Relaxed surfaces of Co2HAsO5 (Pnnm)

Miller indices refer to the conventional cell with roughly a = 8.3 Å, b = 8.6 Å, c = 6.0 Å. A slab's termination, or an adsorbate's site, needn't be the most stable one. Unless it was free, the lattice is the bulk crystal's, which may come from another functional.

A (101) slab with O2H added as an adsorbate (8 As, 16 Co, 9 H and 42 O atoms, net moment 1 μB), relaxed in r2SCAN+U with the first 24 atoms held:
75
Lattice="8.5455 0 0 -0.0001 10.3158 0 0 0 23.3801" pbc="T T F"
O 3.091 2.79 5.845
O 1.17 7.942 5.845
O 1.269 4.94 5.938
O 2.986 10.103 5.937
Co 3.985 1.239 6.749
H 5.058 3.371 6.705
Co 0.273 6.393 6.749
H 7.752 8.537 6.719
As 2.062 3.727 6.762
As 2.198 8.886 6.758
O 5.443 2.687 7.273
O 7.366 7.848 7.28
O 0.834 2.733 7.457
Co 7.401 3.001 7.549
O 3.43 7.893 7.451
Co 5.408 8.16 7.555
O 7.369 4.922 7.931
O 5.437 10.08 7.937
O 3.024 4.345 8.065
O 1.237 9.5 8.064
O 7.614 1.339 8.545
O 5.195 6.497 8.548
O 3.139 1.36 8.595
O 1.123 6.509 8.594
Co 1.08 1.105 8.632
Co 3.187 6.266 8.634
H 3.507 0.639 9.121
H 0.76 5.787 9.121
As 6.407 0.359 9.199
Co 4.219 2.977 9.154
As 6.405 5.522 9.201
Co 0.048 8.129 9.156
O 5.555 4.294 10.01
O 7.261 9.447 9.999
O 5.396 1.274 10.193
O 7.402 6.434 10.21
O 1.149 1.194 10.68
O 3.162 6.371 10.679
O 2.985 3.358 10.86
O 1.305 8.519 10.853
H 7.784 1.868 11.734
As 2.147 2.127 11.671
Co 4.327 4.688 11.728
As 2.135 7.281 11.662
Co 8.526 9.851 11.699
H 5.001 7.032 11.932
Co 5.369 1.385 12.233
O 7.427 1.145 12.265
O 3.362 1.168 12.347
O 0.919 6.303 12.302
Co 7.436 6.545 12.267
O 5.372 6.292 12.43
O 5.543 3.31 12.793
O 7.351 8.483 12.778
O 1.16 2.721 12.925
O 3.098 7.882 12.93
Co 1.138 4.644 13.303
Co 3.154 9.8 13.308
O 5.138 10.057 13.407
O 3.102 4.894 13.514
O 7.712 4.937 13.457
O 1.204 10.137 13.583
Co 8.29 1.284 14.099
As 6.473 3.93 14.112
H 3.499 4.201 14.064
As 6.395 9.086 14.09
H 0.805 9.453 14.142
Co 4.435 6.434 14.285
O 7.269 2.716 14.936
O 5.656 7.853 14.913
O 5.403 4.833 15.021
O 7.408 10.046 15.006
O 3.131 6.769 15.686
O 3.661 6.673 16.931
H 2.945 7.006 17.499

A (101) slab with O2H added as an adsorbate (8 As, 16 Co, 9 H and 42 O atoms, net moment 1 μB), relaxed in r2SCAN+U with the first 24 atoms held:
75
Lattice="8.5455 0 0 -0.0001 10.3158 0 0 0 23.3801" pbc="T T F"
O 3.091 2.79 5.845
O 1.17 7.942 5.845
O 1.269 4.94 5.938
O 2.986 10.103 5.937
Co 3.985 1.239 6.749
H 5.058 3.371 6.705
Co 0.273 6.393 6.749
H 7.752 8.537 6.719
As 2.062 3.727 6.762
As 2.198 8.886 6.758
O 5.443 2.687 7.273
O 7.366 7.848 7.28
O 0.834 2.733 7.457
Co 7.401 3.001 7.549
O 3.43 7.893 7.451
Co 5.408 8.16 7.555
O 7.369 4.922 7.931
O 5.437 10.08 7.937
O 3.024 4.345 8.065
O 1.237 9.5 8.064
O 7.614 1.339 8.545
O 5.195 6.497 8.548
O 3.139 1.36 8.595
O 1.123 6.509 8.594
Co 1.08 1.104 8.633
Co 3.186 6.265 8.633
H 3.508 0.64 9.121
H 0.758 5.788 9.122
As 6.406 0.36 9.199
Co 4.216 2.98 9.156
As 6.403 5.519 9.201
Co 0.042 8.128 9.152
O 5.554 4.292 10.01
O 7.255 9.447 10.005
O 5.398 1.276 10.195
O 7.403 6.436 10.202
O 1.139 1.204 10.677
O 3.163 6.376 10.673
O 2.985 3.363 10.868
O 1.285 8.514 10.851
H 7.781 1.859 11.731
As 2.145 2.128 11.67
Co 4.325 4.687 11.738
As 2.129 7.278 11.653
Co 8.519 9.846 11.699
H 5.021 7.029 11.884
Co 5.367 1.387 12.233
O 7.428 1.138 12.269
O 3.361 1.155 12.325
O 0.924 6.288 12.291
Co 7.452 6.534 12.252
O 5.391 6.294 12.388
O 5.535 3.305 12.8
O 7.337 8.471 12.812
O 1.17 2.711 12.935
O 3.086 7.885 12.918
Co 1.137 4.639 13.324
Co 3.146 9.795 13.289
O 7.714 4.922 13.434
O 5.133 10.058 13.423
O 3.084 4.893 13.556
O 1.195 10.125 13.574
Co 8.318 1.29 14.098
As 6.484 3.921 14.111
H 3.483 4.204 14.105
As 6.404 9.117 14.106
H 0.818 9.439 14.145
Co 4.462 6.403 14.243
O 7.285 2.706 14.925
O 5.435 4.833 15.026
O 5.656 7.886 14.964
O 7.411 10.068 15.025
O 3.276 6.853 15.88
H 4.752 7.907 16.226
O 3.929 7.599 16.758

A (101) slab with O2H added as an adsorbate (8 As, 16 Co, 9 H and 42 O atoms, net moment 1 μB), relaxed in r2SCAN+U with the first 24 atoms held:
75
Lattice="8.5455 0 0 -0.0001 10.3158 0 0 0 23.3801" pbc="T T F"
O 3.091 2.79 5.845
O 1.17 7.942 5.845
O 1.269 4.94 5.938
O 2.986 10.103 5.937
Co 3.985 1.239 6.749
H 5.058 3.371 6.705
Co 0.273 6.393 6.749
H 7.752 8.537 6.719
As 2.062 3.727 6.762
As 2.198 8.886 6.758
O 5.443 2.687 7.273
O 7.366 7.848 7.28
O 0.834 2.733 7.457
Co 7.401 3.001 7.549
O 3.43 7.893 7.451
Co 5.408 8.16 7.555
O 7.369 4.922 7.931
O 5.437 10.08 7.937
O 3.024 4.345 8.065
O 1.237 9.5 8.064
O 7.614 1.339 8.545
O 5.195 6.497 8.548
O 3.139 1.36 8.595
O 1.123 6.509 8.594
Co 1.081 1.106 8.643
Co 3.186 6.261 8.618
H 3.508 0.639 9.12
H 0.762 5.785 9.119
Co 0.037 8.131 9.143
As 6.405 0.361 9.202
Co 4.217 2.977 9.162
As 6.402 5.518 9.202
O 5.552 4.295 10.016
O 7.259 9.451 10.003
O 5.399 1.273 10.205
O 7.398 6.428 10.216
O 1.153 1.198 10.698
O 3.12 6.304 10.651
O 1.283 8.514 10.807
O 3 3.345 10.878
As 2.145 7.295 11.608
H 7.771 1.879 11.741
As 2.162 2.118 11.694
Co 4.315 4.699 11.734
Co 8.538 9.861 11.701
H 4.984 7.067 11.971
O 7.432 1.153 12.28
Co 5.368 1.366 12.258
Co 7.46 6.572 12.254
O 3.367 1.145 12.365
O 5.364 6.315 12.446
O 0.948 6.369 12.357
O 5.517 3.311 12.796
O 3.208 7.943 12.752
O 7.35 8.506 12.78
O 1.19 2.734 12.95
Co 1.167 4.673 13.3
O 7.728 4.917 13.364
Co 3.162 9.79 13.374
O 5.149 10.055 13.486
O 3.127 4.929 13.558
O 1.206 10.124 13.588
Co 8.316 1.304 14.108
As 6.491 3.948 14.071
H 3.504 4.229 14.111
As 6.437 9.098 14.121
H 0.807 9.453 14.164
Co 4.458 6.474 14.268
O 7.272 2.745 14.919
O 5.473 4.92 14.976
O 5.785 7.808 14.957
O 7.448 10.064 15.026
O 3.113 7.392 15.254
O 3.716 6.877 16.421
H 4.452 7.51 16.567

A (101) slab with O2H added as an adsorbate (8 As, 16 Co, 9 H and 42 O atoms, net moment 3 μB), relaxed in r2SCAN+U with the first 24 atoms held:
75
Lattice="8.5455 0 0 -0.0001 10.3158 0 0 0 23.3801" pbc="T T F"
O 3.091 2.79 5.845
O 1.17 7.942 5.845
O 1.269 4.94 5.938
O 2.986 10.103 5.937
Co 3.985 1.239 6.749
H 5.058 3.371 6.705
Co 0.273 6.393 6.749
H 7.752 8.537 6.719
As 2.062 3.727 6.762
As 2.198 8.886 6.758
O 5.443 2.687 7.273
O 7.366 7.848 7.28
O 0.834 2.733 7.457
Co 7.401 3.001 7.549
O 3.43 7.893 7.451
Co 5.408 8.16 7.555
O 7.369 4.922 7.931
O 5.437 10.08 7.937
O 3.024 4.345 8.065
O 1.237 9.5 8.064
O 7.614 1.339 8.545
O 5.195 6.497 8.548
O 3.139 1.36 8.595
O 1.123 6.509 8.594
Co 1.077 1.108 8.647
Co 3.185 6.265 8.626
H 3.511 0.643 9.123
H 0.758 5.79 9.124
As 6.408 0.358 9.201
Co 4.214 2.973 9.152
As 6.406 5.52 9.195
Co 0.059 8.136 9.163
O 5.561 4.284 9.992
O 7.27 9.451 10.002
O 5.393 1.268 10.195
O 7.406 6.434 10.199
O 1.096 1.222 10.698
O 3.164 6.386 10.664
O 2.97 3.346 10.856
O 1.329 8.546 10.894
As 2.115 2.139 11.687
Co 4.325 4.675 11.679
As 2.154 7.284 11.671
Co 8.505 9.86 11.731
H 7.749 1.878 11.792
H 5.033 7.011 11.812
Co 5.317 1.372 12.237
Co 7.453 6.545 12.24
O 3.305 1.137 12.343
O 7.386 1.145 12.305
O 0.929 6.311 12.297
O 5.378 6.29 12.354
O 5.497 3.316 12.754
O 7.303 8.475 12.752
O 1.16 2.763 12.948
O 3.136 7.845 12.957
Co 1.149 4.684 13.341
O 7.703 4.922 13.398
Co 3.083 9.79 13.36
O 5.067 10.027 13.374
O 3.154 4.975 13.467
O 1.129 10.14 13.648
As 6.302 9.03 14.048
As 6.412 3.988 14.057
H 3.53 4.342 14.1
Co 4.342 6.446 14.066
Co 8.157 1.268 14.169
H 0.742 9.451 14.211
O 5.541 7.754 14.813
O 7.128 2.761 14.935
O 5.358 5.007 14.892
O 7.275 9.982 15.014
O 3.221 6.716 15.46
O 3.839 6.6 16.714
H 4.473 7.338 16.702

A (101) slab with O2H added as an adsorbate (8 As, 16 Co, 9 H and 42 O atoms, net moment 1 μB), relaxed in r2SCAN+U with the first 24 atoms held:
75
Lattice="8.5455 0 0 -0.0001 10.3158 0 0 0 23.3801" pbc="T T F"
O 3.091 2.79 5.845
O 1.17 7.942 5.845
O 1.269 4.94 5.938
O 2.986 10.103 5.937
Co 3.985 1.239 6.749
H 5.058 3.371 6.705
Co 0.273 6.393 6.749
H 7.752 8.537 6.719
As 2.062 3.727 6.762
As 2.198 8.886 6.758
O 5.443 2.687 7.273
O 7.366 7.848 7.28
O 0.834 2.733 7.457
Co 7.401 3.001 7.549
O 3.43 7.893 7.451
Co 5.408 8.16 7.555
O 7.369 4.922 7.931
O 5.437 10.08 7.937
O 3.024 4.345 8.065
O 1.237 9.5 8.064
O 7.614 1.339 8.545
O 5.195 6.497 8.548
O 3.139 1.36 8.595
O 1.123 6.509 8.594
Co 1.079 1.107 8.643
Co 3.182 6.264 8.625
H 3.506 0.642 9.124
H 0.757 5.789 9.122
As 6.402 0.366 9.203
Co 4.219 2.977 9.156
As 6.405 5.519 9.197
Co 0.042 8.131 9.152
O 5.561 4.289 10.002
O 7.255 9.457 10.014
O 5.397 1.292 10.198
O 7.417 6.437 10.188
O 1.131 1.222 10.686
O 3.14 6.356 10.672
O 2.968 3.379 10.849
O 1.299 8.507 10.852
As 2.182 2.117 11.663
Co 4.29 4.702 11.694
H 5.05 7.029 11.734
As 2.135 7.277 11.666
Co 8.527 9.815 11.728
H 7.91 1.831 11.808
Co 7.458 6.541 12.228
O 3.407 1.143 12.271
Co 5.517 1.373 12.252
O 0.918 6.304 12.319
O 5.398 6.306 12.268
O 7.506 1.142 12.353
O 5.442 3.321 12.786
O 7.319 8.46 12.802
O 1.225 2.712 12.948
O 3.107 7.873 12.928
Co 1.138 4.633 13.291
Co 3.171 9.806 13.278
O 7.687 4.873 13.384
O 5.13 10.071 13.392
O 1.213 10.068 13.537
O 3.08 4.988 13.582
As 6.409 3.945 14.073
H 3.468 4.301 14.144
Co 4.521 6.461 14.099
As 6.367 9.095 14.107
H 0.835 9.394 14.121
Co 8.447 1.291 14.186
O 7.141 2.681 14.896
O 5.558 7.883 14.918
O 5.428 4.907 15.009
O 7.391 10.037 15.015
O 0.86 1.574 15.936
H 7.934 2.622 16.286
O 0.229 2.37 16.795

A (101) slab with OH added as an adsorbate (8 As, 16 Co, 9 H and 41 O atoms, net moment 3 μB), relaxed in r2SCAN+U with the first 24 atoms held:
74
Lattice="8.5455 0 0 -0.0001 10.3158 0 0 0 23.3801" pbc="T T F"
O 3.091 2.79 5.845
O 1.17 7.942 5.845
O 1.269 4.94 5.938
O 2.986 10.103 5.937
Co 3.985 1.239 6.749
H 5.058 3.371 6.705
Co 0.273 6.393 6.749
H 7.752 8.537 6.719
As 2.062 3.727 6.762
As 2.198 8.886 6.758
O 5.443 2.687 7.273
O 7.366 7.848 7.28
O 0.834 2.733 7.457
Co 7.401 3.001 7.549
O 3.43 7.893 7.451
Co 5.408 8.16 7.555
O 7.369 4.922 7.931
O 5.437 10.08 7.937
O 3.024 4.345 8.065
O 1.237 9.5 8.064
O 7.614 1.339 8.545
O 5.195 6.497 8.548
O 3.139 1.36 8.595
O 1.123 6.509 8.594
Co 1.078 1.106 8.638
Co 3.18 6.269 8.649
H 3.504 0.639 9.123
H 0.756 5.794 9.128
Co 0.015 8.127 9.121
As 6.399 0.369 9.196
Co 4.23 2.972 9.158
As 6.41 5.522 9.205
O 5.56 4.299 10.017
O 7.227 9.444 9.996
O 5.41 1.305 10.191
O 7.437 6.425 10.201
O 1.072 1.3 10.669
O 3.07 6.363 10.709
O 1.19 8.532 10.786
O 3.078 3.301 10.925
As 2.157 7.438 11.641
H 7.764 1.838 11.713
As 2.182 2.069 11.678
Co 4.356 4.698 11.743
Co 8.463 9.832 11.694
H 5.055 7.084 11.856
O 3.338 0.944 12.195
Co 5.34 1.357 12.233
Co 7.522 6.591 12.237
O 7.42 1.145 12.292
O 5.435 6.317 12.307
O 1.032 6.535 12.546
O 3.328 8.264 12.559
O 5.539 3.279 12.83
O 7.23 8.507 12.776
O 1.324 2.715 13.003
Co 1.245 4.699 13.263
O 7.796 4.874 13.261
Co 3.153 9.843 13.525
O 1.239 10.035 13.475
O 5.073 10.125 13.533
O 3.201 5.017 13.623
Co 8.389 1.249 14.083
As 6.6 3.898 14.054
As 6.358 9.121 14.133
H 3.538 4.287 14.165
Co 4.72 6.373 14.195
H 0.956 9.398 14.153
O 7.433 2.726 14.888
O 5.652 4.862 15.03
O 5.62 7.893 14.997
O 7.426 10.064 14.99
O 2.967 9.085 15.124
H 3.826 8.778 15.453

A (101) slab with OH added as an adsorbate (8 As, 16 Co, 9 H and 41 O atoms, net moment 1 μB), relaxed in r2SCAN+U with the first 24 atoms held:
74
Lattice="8.5455 0 0 -0.0001 10.3158 0 0 0 23.3801" pbc="T T F"
O 3.091 2.79 5.845
O 1.17 7.942 5.845
O 1.269 4.94 5.938
O 2.986 10.103 5.937
Co 3.985 1.239 6.749
H 5.058 3.371 6.705
Co 0.273 6.393 6.749
H 7.752 8.537 6.719
As 2.062 3.727 6.762
As 2.198 8.886 6.758
O 5.443 2.687 7.273
O 7.366 7.848 7.28
O 0.834 2.733 7.457
Co 7.401 3.001 7.549
O 3.43 7.893 7.451
Co 5.408 8.16 7.555
O 7.369 4.922 7.931
O 5.437 10.08 7.937
O 3.024 4.345 8.065
O 1.237 9.5 8.064
O 7.614 1.339 8.545
O 5.195 6.497 8.548
O 3.139 1.36 8.595
O 1.123 6.509 8.594
Co 1.083 1.108 8.645
Co 3.184 6.266 8.635
H 3.504 0.639 9.122
H 0.751 5.793 9.122
Co 0.033 8.132 9.14
As 6.399 0.368 9.2
Co 4.225 2.972 9.16
As 6.406 5.519 9.2
O 5.559 4.294 10.012
O 7.24 9.451 10.004
O 5.383 1.293 10.184
O 7.422 6.432 10.19
O 1.162 1.24 10.691
O 3.154 6.398 10.682
O 1.27 8.54 10.806
O 3.057 3.322 10.927
As 2.137 7.35 11.634
H 7.786 1.907 11.689
As 2.157 2.123 11.722
Co 4.341 4.711 11.745
Co 8.49 9.865 11.694
H 5.046 7.063 11.778
O 7.418 1.2 12.232
Co 5.361 1.423 12.219
Co 7.486 6.558 12.228
O 5.411 6.337 12.299
O 0.963 6.374 12.348
O 3.338 1.12 12.424
O 5.525 3.343 12.827
O 3.123 8.024 12.849
O 7.357 8.46 12.804
O 1.196 2.771 12.961
Co 1.176 4.701 13.331
O 5.174 10.047 13.276
O 7.737 4.937 13.398
O 1.125 10.167 13.43
Co 3.165 9.826 13.496
O 3.133 5.028 13.624
Co 8.295 1.312 14.072
As 6.51 3.953 14.116
As 6.388 9.117 14.071
H 0.84 9.547 14.12
H 3.506 4.338 14.194
Co 4.619 6.447 14.161
O 7.305 2.742 14.934
O 5.572 7.944 14.939
O 5.507 4.907 15.045
O 7.373 10.1 14.982
O 2.987 9.713 15.299
H 3.802 9.457 15.753

A (101) slab with OH added as an adsorbate (8 As, 16 Co, 9 H and 41 O atoms, net moment 1 μB), relaxed in r2SCAN+U with the first 24 atoms held:
74
Lattice="8.5455 0 0 -0.0001 10.3158 0 0 0 23.3801" pbc="T T F"
O 3.091 2.79 5.845
O 1.17 7.942 5.845
O 1.269 4.94 5.938
O 2.986 10.103 5.937
Co 3.985 1.239 6.749
H 5.058 3.371 6.705
Co 0.273 6.393 6.749
H 7.752 8.537 6.719
As 2.062 3.727 6.762
As 2.198 8.886 6.758
O 5.443 2.687 7.273
O 7.366 7.848 7.28
O 0.834 2.733 7.457
Co 7.401 3.001 7.549
O 3.43 7.893 7.451
Co 5.408 8.16 7.555
O 7.369 4.922 7.931
O 5.437 10.08 7.937
O 3.024 4.345 8.065
O 1.237 9.5 8.064
O 7.614 1.339 8.545
O 5.195 6.497 8.548
O 3.139 1.36 8.595
O 1.123 6.509 8.594
Co 1.083 1.107 8.64
Co 3.182 6.269 8.645
H 3.509 0.641 9.121
H 0.75 5.795 9.125
Co 0.039 8.132 9.142
As 6.4 0.367 9.198
Co 4.224 2.974 9.158
As 6.406 5.52 9.2
O 5.557 4.295 10.011
O 7.24 9.45 10.004
O 5.387 1.293 10.182
O 7.429 6.428 10.189
O 1.134 1.256 10.682
O 3.143 6.409 10.697
O 1.263 8.542 10.816
O 3.048 3.325 10.922
H 7.767 1.898 11.692
As 2.157 2.115 11.71
Co 4.339 4.711 11.738
As 2.151 7.377 11.664
Co 8.494 9.871 11.678
H 5.054 7.062 11.773
O 7.413 1.187 12.24
Co 5.347 1.401 12.218
Co 7.503 6.554 12.22
O 5.425 6.334 12.288
O 3.33 1.081 12.371
O 0.978 6.402 12.395
O 5.511 3.322 12.825
O 3.155 8.072 12.846
O 7.357 8.455 12.808
O 1.218 2.752 12.974
Co 1.187 4.69 13.308
O 5.162 10.041 13.299
O 7.742 4.907 13.356
O 1.121 10.123 13.447
O 3.143 5.025 13.615
Co 3.148 9.878 13.593
H 0.755 9.45 14.044
Co 8.298 1.296 14.077
As 6.515 3.938 14.095
Co 4.628 6.445 14.146
As 6.38 9.105 14.07
H 3.521 4.334 14.18
O 7.309 2.735 14.926
O 5.527 4.907 15.027
O 5.559 7.944 14.953
O 7.374 10.079 14.984
O 3.138 9.969 15.365
H 3.926 9.611 15.799

A (101) slab with OH added as an adsorbate (8 As, 16 Co, 9 H and 41 O atoms, net moment 1 μB), relaxed in r2SCAN+U with the first 24 atoms held:
74
Lattice="8.5455 0 0 -0.0001 10.3158 0 0 0 23.3801" pbc="T T F"
O 3.091 2.79 5.845
O 1.17 7.942 5.845
O 1.269 4.94 5.938
O 2.986 10.103 5.937
Co 3.985 1.239 6.749
H 5.058 3.371 6.705
Co 0.273 6.393 6.749
H 7.752 8.537 6.719
As 2.062 3.727 6.762
As 2.198 8.886 6.758
O 5.443 2.687 7.273
O 7.366 7.848 7.28
O 0.834 2.733 7.457
Co 7.401 3.001 7.549
O 3.43 7.893 7.451
Co 5.408 8.16 7.555
O 7.369 4.922 7.931
O 5.437 10.08 7.937
O 3.024 4.345 8.065
O 1.237 9.5 8.064
O 7.614 1.339 8.545
O 5.195 6.497 8.548
O 3.139 1.36 8.595
O 1.123 6.509 8.594
Co 1.08 1.104 8.634
Co 3.179 6.268 8.645
H 3.507 0.637 9.118
H 0.758 5.796 9.131
Co 0.041 8.13 9.146
As 6.403 0.364 9.198
Co 4.23 2.971 9.153
As 6.409 5.522 9.201
O 5.559 4.295 10.009
O 7.244 9.45 10.004
O 5.399 1.291 10.189
O 7.434 6.433 10.191
O 1.095 1.254 10.682
O 3.072 6.34 10.696
O 1.253 8.541 10.825
O 3.051 3.294 10.91
H 7.772 1.872 11.721
As 2.154 2.089 11.69
Co 4.315 4.722 11.713
As 2.164 7.385 11.675
Co 8.493 9.851 11.706
H 5.052 7.082 11.758
Co 5.366 1.395 12.231
Co 7.492 6.599 12.221
O 3.334 1.003 12.277
O 7.42 1.172 12.284
O 5.421 6.34 12.255
O 0.968 6.473 12.468
O 5.477 3.311 12.809
O 3.244 8.088 12.764
O 7.248 8.525 12.787
O 1.261 2.733 12.986
Co 1.179 4.698 13.264
O 7.73 4.89 13.278
O 1.188 10.146 13.522
O 5.095 10.163 13.49
O 3.134 5.037 13.573
Co 3.133 9.956 13.575
Co 8.312 1.313 14.113
As 6.502 3.952 14.054
H 3.511 4.349 14.143
Co 4.598 6.481 14.098
As 6.353 9.147 14.123
H 0.899 9.502 14.187
O 7.302 2.763 14.905
O 5.528 4.944 14.974
O 5.561 7.942 14.967
O 7.407 10.083 15.007
O 3.02 9.47 15.258
H 3.874 9.133 15.574

A (101) slab with OH added as an adsorbate (8 As, 16 Co, 9 H and 41 O atoms, net moment 1 μB), relaxed in r2SCAN+U with the first 24 atoms held:
74
Lattice="8.5455 0 0 -0.0001 10.3158 0 0 0 23.3801" pbc="T T F"
O 3.091 2.79 5.845
O 1.17 7.942 5.845
O 1.269 4.94 5.938
O 2.986 10.103 5.937
Co 3.985 1.239 6.749
H 5.058 3.371 6.705
Co 0.273 6.393 6.749
H 7.752 8.537 6.719
As 2.062 3.727 6.762
As 2.198 8.886 6.758
O 5.443 2.687 7.273
O 7.366 7.848 7.28
O 0.834 2.733 7.457
Co 7.401 3.001 7.549
O 3.43 7.893 7.451
Co 5.408 8.16 7.555
O 7.369 4.922 7.931
O 5.437 10.08 7.937
O 3.024 4.345 8.065
O 1.237 9.5 8.064
O 7.614 1.339 8.545
O 5.195 6.497 8.548
O 3.139 1.36 8.595
O 1.123 6.509 8.594
Co 1.085 1.109 8.644
Co 3.181 6.267 8.641
H 3.506 0.642 9.125
H 0.752 5.794 9.124
Co 0.034 8.129 9.14
As 6.395 0.371 9.2
Co 4.223 2.974 9.162
As 6.407 5.52 9.198
O 5.565 4.295 10.012
O 7.24 9.457 10.009
O 5.378 1.302 10.179
O 7.429 6.437 10.183
O 1.165 1.243 10.689
O 3.148 6.388 10.697
O 1.282 8.52 10.807
O 3.04 3.332 10.912
H 7.897 1.872 11.679
As 2.207 2.092 11.714
Co 4.328 4.716 11.726
As 2.163 7.358 11.667
Co 8.537 9.847 11.672
H 5.073 7.066 11.77
O 7.497 1.19 12.233
Co 5.511 1.385 12.226
Co 7.513 6.537 12.211
O 3.394 1.068 12.346
O 5.432 6.331 12.284
O 0.985 6.388 12.4
O 5.462 3.314 12.812
O 3.166 8.055 12.848
O 7.389 8.441 12.806
O 1.27 2.716 12.994
Co 1.195 4.662 13.289
O 7.742 4.854 13.298
O 5.19 10.022 13.266
O 1.156 10.109 13.439
O 3.144 5.026 13.616
Co 3.19 9.881 13.571
H 0.812 9.421 14.028
Co 8.358 1.285 14.088
As 6.504 3.919 14.063
Co 4.63 6.443 14.136
As 6.407 9.096 14.061
H 3.522 4.322 14.166
O 7.287 2.7 14.884
O 5.575 7.942 14.941
O 5.554 4.911 15.007
O 7.39 10.082 14.975
O 3.179 9.992 15.345
H 3.973 9.646 15.778

A (101) slab (8 As, 16 Co, 8 H and 40 O atoms), relaxed in r2SCAN+U with the first 24 atoms held:
72
Lattice="8.5455 0 0 -0.0001 10.3158 0 0 0 23.3801" pbc="T T F"
O 3.091 2.79 5.845
O 1.17 7.942 5.845
O 1.269 4.94 5.938
O 2.986 10.103 5.937
Co 3.985 1.239 6.749
H 5.058 3.371 6.705
Co 0.273 6.393 6.749
H 7.752 8.537 6.719
As 2.062 3.727 6.762
As 2.198 8.886 6.758
O 5.443 2.687 7.273
O 7.366 7.848 7.28
O 0.834 2.733 7.457
Co 7.401 3.001 7.549
O 3.43 7.893 7.451
Co 5.408 8.16 7.555
O 7.369 4.922 7.931
O 5.437 10.08 7.937
O 3.024 4.345 8.065
O 1.237 9.5 8.064
O 7.614 1.339 8.545
O 5.195 6.497 8.548
O 3.139 1.36 8.595
O 1.123 6.509 8.594
Co 1.081 1.107 8.642
Co 3.182 6.265 8.629
H 3.509 0.645 9.127
H 0.756 5.79 9.122
As 6.401 0.366 9.2
Co 4.218 2.978 9.157
As 6.405 5.519 9.197
Co 0.043 8.131 9.151
O 5.563 4.288 10.004
O 7.253 9.455 10.01
O 5.388 1.292 10.187
O 7.417 6.44 10.187
O 1.132 1.23 10.685
O 3.152 6.371 10.676
O 2.972 3.382 10.862
O 1.298 8.514 10.861
H 7.899 1.829 11.724
As 2.18 2.12 11.672
Co 4.31 4.693 11.709
H 5.045 7.026 11.741
As 2.143 7.284 11.672
Co 8.527 9.819 11.717
Co 5.503 1.377 12.238
Co 7.468 6.54 12.224
O 3.405 1.133 12.261
O 7.489 1.15 12.275
O 0.93 6.306 12.319
O 5.407 6.308 12.273
O 5.456 3.31 12.797
O 7.323 8.468 12.806
O 3.105 7.887 12.936
O 1.233 2.701 12.968
Co 1.145 4.631 13.294
Co 3.164 9.816 13.287
O 7.7 4.873 13.355
O 5.131 10.078 13.405
O 3.095 4.981 13.594
O 1.204 10.121 13.589
Co 8.322 1.262 14.131
As 6.46 3.915 14.079
H 3.483 4.284 14.144
Co 4.558 6.426 14.115
As 6.362 9.089 14.108
H 0.831 9.423 14.149
O 7.24 2.685 14.894
O 5.566 7.877 14.93
O 5.471 4.88 15.01
O 7.391 10.034 15.019

A (101) slab with O added as an adsorbate (8 As, 16 Co, 8 H and 41 O atoms, net moment 2 μB), relaxed in r2SCAN+U with the first 24 atoms held:
73
Lattice="8.5455 0 0 -0.0001 10.3158 0 0 0 23.3801" pbc="T T F"
O 3.091 2.79 5.845
O 1.17 7.942 5.845
O 1.269 4.94 5.938
O 2.986 10.103 5.937
Co 3.985 1.239 6.749
H 5.058 3.371 6.705
Co 0.273 6.393 6.749
H 7.752 8.537 6.719
As 2.062 3.727 6.762
As 2.198 8.886 6.758
O 5.443 2.687 7.273
O 7.366 7.848 7.28
O 0.834 2.733 7.457
Co 7.401 3.001 7.549
O 3.43 7.893 7.451
Co 5.408 8.16 7.555
O 7.369 4.922 7.931
O 5.437 10.08 7.937
O 3.024 4.345 8.065
O 1.237 9.5 8.064
O 7.614 1.339 8.545
O 5.195 6.497 8.548
O 3.139 1.36 8.595
O 1.123 6.509 8.594
Co 1.081 1.107 8.645
Co 3.183 6.266 8.631
H 3.508 0.647 9.13
H 0.758 5.787 9.119
As 6.402 0.365 9.201
Co 4.213 2.977 9.152
As 6.404 5.518 9.195
Co 0.038 8.127 9.154
O 5.56 4.289 10.001
O 7.254 9.453 10.006
O 5.383 1.281 10.188
O 7.412 6.438 10.19
O 1.167 1.203 10.683
O 3.167 6.4 10.682
O 2.991 3.396 10.851
O 1.233 8.462 10.904
H 7.769 1.907 11.735
As 2.103 2.204 11.682
Co 4.316 4.703 11.698
H 5.032 7.035 11.739
As 2.122 7.255 11.692
Co 8.501 9.879 11.714
Co 5.336 1.44 12.225
Co 7.458 6.568 12.216
O 7.399 1.184 12.257
O 0.937 6.193 12.297
O 5.385 6.325 12.29
O 3.32 1.263 12.398
O 1.065 2.842 12.847
O 5.512 3.38 12.788
O 7.328 8.476 12.801
O 3.039 7.885 12.978
Co 3.114 9.848 13.278
O 5.101 10.074 13.326
O 7.695 4.981 13.448
Co 1.084 4.796 13.605
O 3.002 5.006 13.634
O 1.164 10.177 13.553
Co 8.286 1.36 14.091
As 6.437 3.979 14.122
Co 4.516 6.489 14.128
As 6.341 9.129 14.071
H 0.762 9.516 14.138
H 3.354 4.317 14.22
O 7.195 2.742 14.932
O 5.545 7.929 14.914
O 5.394 4.93 15.007
O 7.352 10.104 14.966
O 1.06 4.026 15.208
